Relaxed structures from a DFT study of one Zr atom on free-standing monolayer 1H-MoS2 with Nb in place of one Mo

They can include metastable forms and reference structures, such as a clean host or a free molecule. Learned potentials proposed many of the starting structures, and made any amorphous part.

A slab (Mo26NbS54Zr, net moment 1 μB), relaxed in r2SCAN+rVV10:
82
Lattice="14.2758 8.2421 0 -14.2758 8.2421 0 0 0 17" pbc="T T F"
S 3.177 1.835 6.093
S -0.001 1.866 6.086
S -7.936 4.581 6.081
S -4.763 4.58 6.081
S -1.593 4.583 6.088
S 1.59 4.583 6.088
S 4.761 4.579 6.082
S 7.934 4.581 6.081
S -12.661 7.309 6.086
S -9.513 7.329 6.088
S -6.344 7.326 6.077
S -3.174 7.328 6.076
S -0.001 7.321 6.081
S 3.172 7.328 6.077
S 6.342 7.326 6.077
S 9.51 7.329 6.088
S 12.659 7.31 6.087
S -7.93 10.076 6.082
S -4.761 10.073 6.076
S -1.586 10.071 6.082
S 1.584 10.07 6.082
S 4.759 10.072 6.076
S 7.928 10.076 6.082
S 11.096 10.076 6.093
S -3.174 12.815 6.088
S -0.002 12.814 6.093
S 3.171 12.814 6.088
Mo -4.769 2.753 7.643
Mo 4.766 2.752 7.643
Mo -9.517 5.493 7.644
Mo -6.348 5.497 7.636
Mo -3.181 5.504 7.638
Mo -0.001 5.497 7.644
Mo 3.178 5.504 7.638
Mo 6.345 5.497 7.636
Mo 9.514 5.494 7.644
Mo -7.921 8.243 7.638
Mo -4.76 8.242 7.634
Mo -1.588 8.24 7.636
Mo 1.586 8.239 7.636
Mo 4.757 8.242 7.634
Mo 7.918 8.243 7.639
Mo -6.344 10.99 7.636
Mo -3.178 10.979 7.638
Mo -0.001 10.978 7.643
Mo 3.176 10.978 7.638
Mo 6.341 10.99 7.636
Nb -0.001 0 7.654
Mo -1.612 2.76 7.652
Mo 1.609 2.761 7.654
Mo -11.081 8.255 7.654
Mo 11.079 8.255 7.654
Mo -1.587 13.711 7.653
Mo 1.584 13.71 7.652
S -3.192 1.841 9.214
S 3.189 1.842 9.215
S -0.001 1.904 9.247
S -7.93 4.578 9.195
S -4.767 4.587 9.196
S -1.601 4.602 9.201
S 1.598 4.603 9.201
S 4.765 4.586 9.196
S 7.928 4.578 9.195
S -12.629 7.291 9.249
S -9.491 7.326 9.202
S -6.339 7.326 9.193
S -3.177 7.332 9.193
S -0.001 7.329 9.195
S 3.174 7.332 9.193
S 6.337 7.326 9.194
S 9.489 7.325 9.202
S -7.922 10.076 9.196
S -4.764 10.068 9.194
S -1.59 10.064 9.196
S 1.588 10.063 9.196
S 4.761 10.068 9.193
S 7.919 10.076 9.196
S -3.187 12.798 9.202
S -0.002 12.8 9.214
S 3.184 12.798 9.201
S 12.627 7.291 9.256
Zr 0.011 0.011 10.924

A slab (Mo26NbS54Zr, net moment 1 μB), relaxed in r2SCAN+rVV10:
82
Lattice="14.2758 8.2421 0 -14.2758 8.2421 0 0 0 17" pbc="T T F"
S 0.006 1.869 6.125
S -4.76 4.577 6.145
S -1.58 4.6 6.132
S 1.596 4.59 6.132
S 4.76 4.579 6.133
S -9.512 7.316 6.135
S -6.346 7.317 6.131
S -3.171 7.326 6.13
S 0.007 7.337 6.129
S 3.178 7.335 6.134
S 6.347 7.327 6.148
S -11.105 10.071 6.14
S -7.937 10.063 6.128
S -4.763 10.062 6.128
S -1.584 10.072 6.134
S 1.591 10.08 6.137
S 4.769 10.075 6.147
S -6.353 12.808 6.128
S -3.175 12.795 6.131
S 3.174 12.815 6.144
S 6.347 12.809 6.146
S 1.611 15.549 6.129
S -3.169 1.845 6.173
S 9.511 7.319 6.177
S 12.64 7.307 6.166
S 7.934 10.065 6.163
S -0.007 12.821 6.151
Nb 0.012 0.012 7.717
Mo -4.766 2.762 7.72
Mo -1.567 2.789 7.702
Mo 1.599 2.769 7.698
Mo -6.346 5.496 7.697
Mo -3.17 5.505 7.693
Mo 0.01 5.513 7.688
Mo 3.177 5.504 7.69
Mo 6.342 5.488 7.696
Mo -11.084 8.239 7.697
Mo -7.927 8.234 7.688
Mo -4.761 8.235 7.686
Mo -1.584 8.243 7.687
Mo 1.59 8.249 7.69
Mo 4.756 8.242 7.7
Mo 7.912 8.233 7.73
Mo 11.072 8.264 7.721
Mo -9.516 10.987 7.688
Mo -6.353 10.974 7.684
Mo -3.18 10.969 7.694
Mo 0.001 10.984 7.696
Mo 3.178 10.986 7.7
Mo 6.348 10.987 7.714
Mo -4.76 13.691 7.684
Mo -1.619 13.691 7.706
Mo 1.592 13.722 7.706
Mo 4.763 13.731 7.699
S 1.597 4.6 9.249
S 4.756 4.574 9.247
S -6.344 7.328 9.248
S -3.171 7.333 9.246
S 0.005 7.338 9.246
S -11.095 10.075 9.247
S -7.935 10.065 9.243
S -4.77 10.057 9.245
S -1.586 10.063 9.248
S -6.357 12.793 9.246
S -3.148 1.918 9.282
S 0.015 1.888 9.283
S -7.93 4.583 9.26
S -4.761 4.606 9.259
S -1.572 4.621 9.252
S -12.641 7.306 9.281
S -9.504 7.323 9.252
S 3.168 7.329 9.251
S 6.315 7.31 9.265
S 9.444 7.263 9.335
S 1.588 10.072 9.252
S 4.755 10.071 9.262
S 7.928 10.073 9.278
S -3.193 12.778 9.264
S 0 12.806 9.255
S 3.179 12.812 9.259
S -1.604 15.541 9.312
Zr 11.023 8.342 10.875

A slab (Mo26NbS54Zr, net moment 1 μB), relaxed in r2SCAN+rVV10:
82
Lattice="14.2758 8.2421 0 -14.2758 8.2421 0 0 0 17" pbc="T T F"
S -1.129 15.827 5.571
Zr -2.277 15.168 7.352
S -0.027 1.804 8.211
S 3.158 1.825 8.196
S -4.751 4.554 8.173
S -1.586 4.553 8.193
S 1.578 4.567 8.182
S 4.753 4.576 8.18
S 7.936 4.583 8.195
S -9.533 7.327 8.182
S -6.351 7.316 8.168
S -3.175 7.314 8.168
S -0.006 7.319 8.17
S 3.16 7.327 8.167
S 6.336 7.326 8.176
S 9.549 7.328 8.201
S 11.163 9.998 8.213
S -7.937 10.071 8.18
S -4.765 10.067 8.176
S -1.587 10.073 8.176
S 1.568 10.095 8.172
S 4.746 10.079 8.167
S 7.93 10.075 8.175
S -3.156 12.847 8.201
S 3.149 12.836 8.193
S 6.335 12.821 8.17
S -0.039 12.913 8.212
S 1.547 15.56 8.21
Mo 4.754 2.746 9.739
Mo -6.345 5.483 9.721
Mo -3.175 5.487 9.731
Mo -0.003 5.494 9.736
Mo 3.164 5.499 9.731
Mo 6.339 5.497 9.736
Mo -7.933 8.234 9.731
Mo -4.763 8.232 9.723
Mo -1.591 8.238 9.724
Mo 1.575 8.249 9.721
Mo 4.747 8.245 9.722
Mo 7.916 8.249 9.735
Mo -6.347 10.984 9.736
Mo -3.175 10.974 9.737
Mo -0.017 11.006 9.738
Mo 3.164 10.993 9.73
Mo 6.338 10.988 9.724
Mo 9.522 10.969 9.738
Mo 4.755 13.737 9.735
Mo -1.595 2.734 9.774
Mo 1.582 2.749 9.756
Mo 9.514 5.493 9.771
Mo -11.105 8.239 9.756
Nb 14.231 8.217 9.822
Mo 1.568 13.737 9.774
Mo 11.111 8.248 9.862
Mo -1.579 13.742 9.863
S 3.173 1.833 11.301
S -4.765 4.571 11.282
S -1.589 4.593 11.3
S 1.586 4.591 11.298
S 4.749 4.583 11.29
S 7.914 4.57 11.3
S -9.508 7.321 11.298
S -6.344 7.313 11.28
S -3.177 7.321 11.282
S -0.004 7.332 11.283
S 3.16 7.335 11.28
S 6.328 7.335 11.287
S 9.472 7.318 11.339
S -7.933 10.065 11.29
S -4.761 10.055 11.288
S -1.595 10.065 11.286
S 1.575 10.074 11.281
S 4.751 10.074 11.281
S 7.918 10.072 11.286
S -3.204 12.787 11.34
S 3.182 12.813 11.299
S 6.346 12.816 11.283
S -3.187 1.858 11.35
S 0.009 1.855 11.366
S -12.665 7.324 11.366
S 12.648 7.304 11.429
S 0.015 12.796 11.35

A slab (Mo26NbS54Zr, net moment 1 μB), relaxed in r2SCAN+rVV10:
82
Lattice="14.2758 8.2421 0 -14.2758 8.2421 0 0 0 17" pbc="T T F"
S 12.667 7.723 6.734
S -4.999 9.955 6.839
S 1.843 9.956 6.84
S 3.147 1.862 6.948
S -3.193 1.994 6.933
S 0.026 2.031 6.907
S -7.918 4.579 6.934
S -4.765 4.647 6.934
S 4.764 4.582 6.935
S 7.896 4.582 6.948
S -1.582 4.674 6.94
S 1.612 4.657 6.933
S -9.518 7.324 6.939
S -6.405 7.296 6.934
S 3.257 7.303 6.933
S 6.379 7.331 6.941
S -12.639 7.362 6.929
S -3.185 7.359 6.946
S 0.029 7.361 6.947
S -8.021 10.067 6.936
S 4.866 10.067 6.934
S 7.969 10.106 6.94
S -3.284 12.733 6.942
S 0.119 12.729 6.943
S 3.223 12.82 6.949
S 9.52 7.377 6.951
S -1.581 10.088 6.968
Nb 0.087 0.203 8.5
Mo -4.76 2.846 8.501
Mo 4.72 2.762 8.501
Mo -1.592 2.871 8.501
Mo 1.597 2.862 8.501
Mo -9.486 5.493 8.501
Mo -6.364 5.501 8.502
Mo 3.212 5.511 8.502
Mo 6.335 5.497 8.501
Mo 9.454 5.54 8.501
Mo -3.183 5.556 8.502
Mo 0.026 5.557 8.502
Mo -7.965 8.238 8.502
Mo -4.845 8.206 8.502
Mo -1.579 8.232 8.502
Mo 1.693 8.208 8.502
Mo 4.82 8.243 8.502
Mo -11.082 8.261 8.501
Mo 7.949 8.271 8.501
Mo 11.044 8.443 8.501
Mo -3.62 10.749 8.502
Mo 0.459 10.75 8.501
Mo -6.452 10.957 8.502
Mo 3.299 10.954 8.501
Mo 6.4 11.002 8.501
Mo -1.581 11.979 8.501
Mo 1.661 13.776 8.501
Zr -1.58 14.389 8.499
S -1.581 10.088 10.035
S 3.146 1.862 10.055
S -3.193 1.993 10.069
S 0.026 2.031 10.095
S -7.919 4.579 10.069
S -4.765 4.646 10.069
S 4.765 4.582 10.068
S 7.897 4.583 10.055
S -1.582 4.673 10.063
S 1.612 4.657 10.07
S -9.518 7.324 10.064
S -6.405 7.296 10.07
S 3.257 7.303 10.07
S 6.379 7.331 10.061
S -12.64 7.362 10.072
S -3.185 7.359 10.058
S 0.029 7.361 10.057
S 9.52 7.377 10.05
S -8.021 10.067 10.067
S 4.866 10.067 10.069
S 7.969 10.105 10.063
S -3.283 12.733 10.06
S 0.119 12.73 10.059
S 3.223 12.821 10.054
S -4.999 9.955 10.165
S 1.843 9.956 10.163
S 12.668 7.722 10.266

A slab (Mo26NbS54Zr, net moment 1 μB), relaxed in r2SCAN+rVV10:
82
Lattice="14.2758 8.2421 0 -14.2758 8.2421 0 0 0 17" pbc="T T F"
S -0.08 2.31 6.345
S 1.859 15.273 6.41
S 4.757 4.594 6.539
S 1.595 4.864 6.466
S -11.19 9.972 6.541
S -1.657 4.709 6.649
S -9.362 7.189 6.574
S -0.029 7.451 6.627
S 3.183 7.462 6.6
S -7.928 10.011 6.572
S -4.773 10.044 6.645
S -6.34 12.803 6.649
S -6.299 7.241 6.665
S -3.185 7.335 6.677
S 6.348 7.346 6.655
S -1.598 10.115 6.71
S 4.796 10.113 6.704
S 1.566 10.154 6.71
S 3.201 12.751 6.73
S 6.403 12.752 6.718
S -4.736 4.478 6.765
S 9.536 7.283 6.814
S 7.996 10.055 6.783
S -3.152 12.859 6.842
S -0.113 12.863 6.846
S 11.116 9.906 6.909
S 12.888 7.452 7.496
Nb 0.774 0.504 7.571
Mo 1.612 3.071 7.988
Mo 3.188 5.596 8.093
Mo -10.926 8.065 8.1
Mo -9.549 10.963 8.062
Mo -1.569 2.926 8.218
Mo 6.301 5.467 8.158
Mo 0.006 5.62 8.152
Mo -7.904 8.189 8.177
Mo -4.775 8.222 8.22
Mo -1.605 8.274 8.234
Mo 1.581 8.295 8.203
Mo 4.754 8.266 8.21
Mo -6.397 10.943 8.17
Mo -6.318 5.45 8.279
Mo -3.183 5.532 8.266
Mo 7.869 8.199 8.296
Mo -3.242 10.927 8.26
Mo -0.024 10.99 8.318
Mo 3.197 10.975 8.284
Mo 6.376 10.963 8.304
Mo -4.859 13.668 8.324
Mo 1.595 13.658 8.269
Mo 4.82 13.695 8.25
Mo 9.558 10.936 8.386
Mo 10.904 8.089 8.602
Mo -1.676 13.615 8.594
S 3.116 1.819 9.524
S 4.695 4.532 9.647
S -12.675 7.384 9.645
S 0.192 2.227 9.657
S 1.645 4.746 9.675
S 3.17 7.346 9.73
S -8.023 10.057 9.682
S -1.542 4.711 9.787
S -9.446 7.299 9.789
S -6.346 7.317 9.784
S 6.243 7.254 9.775
S -3.189 7.36 9.802
S 0.007 7.378 9.762
Zr 13.472 8.269 9.804
S -4.863 10.021 9.776
S -1.634 10.044 9.831
S 4.77 10.042 9.831
S 1.596 10.051 9.826
S -6.497 12.724 9.773
S 3.214 12.807 9.828
S 6.373 12.798 9.846
S -4.731 4.582 9.867
S 7.92 10.026 9.887
S -3.384 12.587 9.913
S 0.065 12.744 9.948
S -3.001 1.834 9.966
S 9.214 7.192 9.963
S -2.341 14.968 10.655

A slab (Mo26NbS54Zr, net moment 1 μB), relaxed in r2SCAN+rVV10:
82
Lattice="14.2758 8.2421 0 -14.2758 8.2421 0 0 0 17" pbc="T T F"
S -9.288 7.166 6.843
S -1.983 15.306 6.757
S 0.034 2.119 6.909
S -4.704 4.515 6.947
S 4.693 4.564 6.946
S -1.585 4.752 6.897
S 1.584 4.863 6.852
S 9.238 7.175 6.871
S -12.517 7.252 6.887
S -6.273 7.256 6.935
S 6.231 7.293 6.935
S -3.173 7.364 6.936
S 3.145 7.431 6.931
S -0.023 7.463 6.93
S -7.973 10.012 6.943
S -4.821 10.03 6.932
S 7.962 10.016 6.947
S -1.622 10.118 6.939
S 1.571 10.145 6.941
S 4.772 10.088 6.936
S -6.473 12.731 6.932
S -3.311 12.722 6.949
S 6.433 12.733 6.933
S 11.199 9.949 7.017
S -11.147 10.031 6.992
S 3.211 12.803 6.954
S -0.037 12.86 6.957
Mo -1.57 3.032 8.5
Mo 1.604 3.226 8.5
Mo -6.281 5.427 8.5
Mo 9.346 5.397 8.5
Mo -3.162 5.545 8.501
Mo 6.254 5.459 8.5
Mo 3.153 5.623 8.5
Mo -0.008 5.667 8.5
Mo -10.705 7.955 8.5
Mo 10.709 7.979 8.5
Mo -7.848 8.154 8.5
Mo -4.755 8.223 8.5
Mo 7.805 8.167 8.5
Mo -1.609 8.311 8.501
Mo 1.564 8.335 8.501
Mo 4.717 8.278 8.5
Zr 13.162 8.467 8.5
Nb -12.9 9.006 8.499
Mo -6.413 10.92 8.5
Mo -3.26 10.939 8.5
Mo 6.389 10.937 8.5
Mo 9.565 10.919 8.5
Mo -9.536 10.967 8.5
Mo -0.033 11.036 8.5
Mo 3.192 11 8.5
Mo -1.732 13.637 8.5
Mo 1.601 13.699 8.5
Mo 4.877 13.654 8.5
S 11.199 9.949 9.983
S -11.146 10.03 10.007
S 3.211 12.803 10.047
S -0.037 12.86 10.043
S 0.035 2.118 10.091
S -4.704 4.515 10.054
S 4.693 4.564 10.054
S -1.585 4.752 10.104
S 1.584 4.862 10.148
S 9.238 7.175 10.13
S -12.517 7.252 10.112
S -6.273 7.256 10.065
S 6.232 7.293 10.066
S -3.174 7.364 10.065
S 3.146 7.431 10.07
S -0.023 7.463 10.071
S -7.973 10.012 10.056
S -4.821 10.031 10.069
S 7.962 10.015 10.054
S -1.622 10.119 10.062
S 1.571 10.145 10.06
S 4.772 10.088 10.065
S -6.473 12.731 10.068
S -3.311 12.722 10.052
S 6.433 12.733 10.067
S -9.288 7.167 10.157
S -1.983 15.307 10.243

A slab (Mo26NbS54Zr, net moment 1 μB), relaxed in r2SCAN+rVV10:
82
Lattice="14.2758 8.2421 0 -14.2758 8.2421 0 0 0 17" pbc="T T F"
S -0.006 1.836 6.347
S 3.166 1.829 6.326
S -4.773 4.577 6.29
S -1.596 4.571 6.299
S 1.584 4.571 6.299
S 4.761 4.577 6.29
S 7.941 4.585 6.306
S -9.516 7.321 6.323
S -6.348 7.327 6.29
S -3.183 7.321 6.283
S -0.006 7.317 6.284
S 3.171 7.322 6.283
S 6.336 7.328 6.29
S 9.504 7.321 6.323
S -7.929 10.076 6.298
S -4.755 10.083 6.302
S -1.607 10.066 6.306
S 1.595 10.067 6.306
S 4.742 10.084 6.302
S 7.916 10.076 6.298
S 11.098 10.071 6.326
S 6.322 12.827 6.307
S -3.148 12.839 6.372
S -0.006 12.812 6.409
S 3.137 12.839 6.373
S -1.607 15.542 6.411
S 1.596 15.542 6.412
Mo -3.186 5.498 7.845
Mo -0.006 5.496 7.849
Mo 3.174 5.498 7.845
Mo -4.761 8.24 7.846
Mo -1.598 8.223 7.846
Mo 1.586 8.223 7.846
Mo 4.749 8.24 7.847
Mo -4.778 2.757 7.858
Mo -1.605 2.771 7.886
Mo 1.593 2.772 7.886
Mo 4.766 2.758 7.858
Mo -9.51 5.497 7.889
Mo -6.351 5.497 7.851
Mo 6.339 5.497 7.85
Mo 9.499 5.497 7.888
Mo -7.916 8.245 7.859
Mo 7.904 8.244 7.859
Mo -11.048 8.265 7.903
Mo 11.037 8.264 7.902
Mo -0.007 10.91 7.876
Mo -6.346 10.991 7.858
Mo -3.183 10.975 7.883
Mo 3.171 10.975 7.883
Mo 6.334 10.991 7.859
Nb -0.006 0.022 7.981
Mo -1.575 13.711 7.967
Mo 1.562 13.71 7.967
S -3.212 1.878 9.436
S 3.201 1.879 9.437
S -7.918 4.573 9.423
S -4.77 4.59 9.407
S -1.602 4.611 9.416
S 1.59 4.612 9.416
S 4.758 4.59 9.407
S 7.906 4.573 9.423
S -9.456 7.332 9.443
S -6.333 7.325 9.409
S -3.184 7.317 9.403
S -0.006 7.316 9.402
S 3.172 7.318 9.402
S 6.321 7.325 9.409
S 9.445 7.331 9.442
S -1.613 10.012 9.428
S 1.6 10.013 9.428
S -7.924 10.08 9.414
S -4.776 10.057 9.419
S 4.764 10.057 9.419
S 7.912 10.079 9.413
S -0.006 1.942 9.488
S -3.214 12.791 9.464
S 3.202 12.791 9.464
S -12.529 7.435 9.62
S 12.518 7.433 9.617
S -0.006 12.593 9.569
Zr -0.005 14.591 10.717

A slab (Mo26NbS54Zr, net moment 1 μB), relaxed in r2SCAN+rVV10:
82
Lattice="14.2758 8.2421 0 -14.2758 8.2421 0 0 0 17" pbc="T T F"
Zr -1.491 14.062 6.297
S 12.58 8.041 6.892
S 0.045 2.011 7.431
S -12.601 7.277 7.384
S 9.463 7.337 7.429
S -3.219 12.729 7.446
S 3.201 1.853 7.496
S -3.24 2.001 7.474
S 1.607 4.631 7.543
S 4.755 4.584 7.532
S -1.584 4.654 7.538
S -9.464 7.313 7.512
S 6.319 7.328 7.52
S -7.912 10.065 7.53
S 7.913 10.105 7.523
S 0.128 12.676 7.488
S -6.374 12.8 7.502
S 3.241 12.776 7.523
S -7.902 4.578 7.552
S -4.762 4.626 7.562
S -6.326 7.321 7.562
S -3.163 7.329 7.582
S 0.017 7.33 7.586
S 3.18 7.328 7.568
S -4.747 10.032 7.56
S -1.566 10.02 7.567
S 1.61 10.022 7.584
S 4.767 10.065 7.556
Nb -0.005 0.024 8.849
Mo 11.085 8.311 8.894
Mo -1.592 2.799 9.037
Mo 9.512 5.504 9.008
Mo -11.08 8.24 9.017
Mo 7.929 8.247 9.041
Mo -1.563 13.571 9.032
Mo 1.634 13.716 9.029
Mo -4.779 2.781 9.091
Mo 1.619 2.779 9.057
Mo -9.494 5.491 9.088
Mo -6.341 5.503 9.127
Mo -3.167 5.507 9.13
Mo 0.013 5.501 9.124
Mo 3.191 5.5 9.114
Mo 6.35 5.494 9.074
Mo -7.917 8.242 9.097
Mo -4.757 8.23 9.134
Mo -1.576 8.226 9.145
Mo 1.611 8.221 9.148
Mo 4.771 8.239 9.113
Mo -3.153 10.94 9.117
Mo 0.011 10.921 9.142
Mo -9.502 10.988 9.076
Mo -6.334 10.987 9.086
Mo 3.194 10.975 9.116
Mo 6.35 10.989 9.107
S -1.607 15.529 10.381
S 0.003 1.799 10.547
S 9.576 7.347 10.527
S 1.559 15.578 10.526
S 4.786 4.566 10.647
S 7.963 4.602 10.609
S -9.535 7.338 10.625
S 6.385 7.32 10.636
S -11.099 10.049 10.604
S 7.941 10.049 10.641
S 11.12 10.039 10.56
S -7.925 10.081 10.645
S -3.201 12.824 10.603
S 0.048 12.814 10.62
S 3.18 12.838 10.636
S -4.757 4.576 10.682
S -1.576 4.559 10.664
S 1.607 4.56 10.663
S -6.357 7.331 10.684
S -3.172 7.32 10.701
S 0.016 7.309 10.703
S 3.208 7.311 10.691
S -4.765 10.076 10.671
S -1.587 10.057 10.702
S 1.619 10.058 10.698
S 4.778 10.069 10.675
S 6.343 12.82 10.669
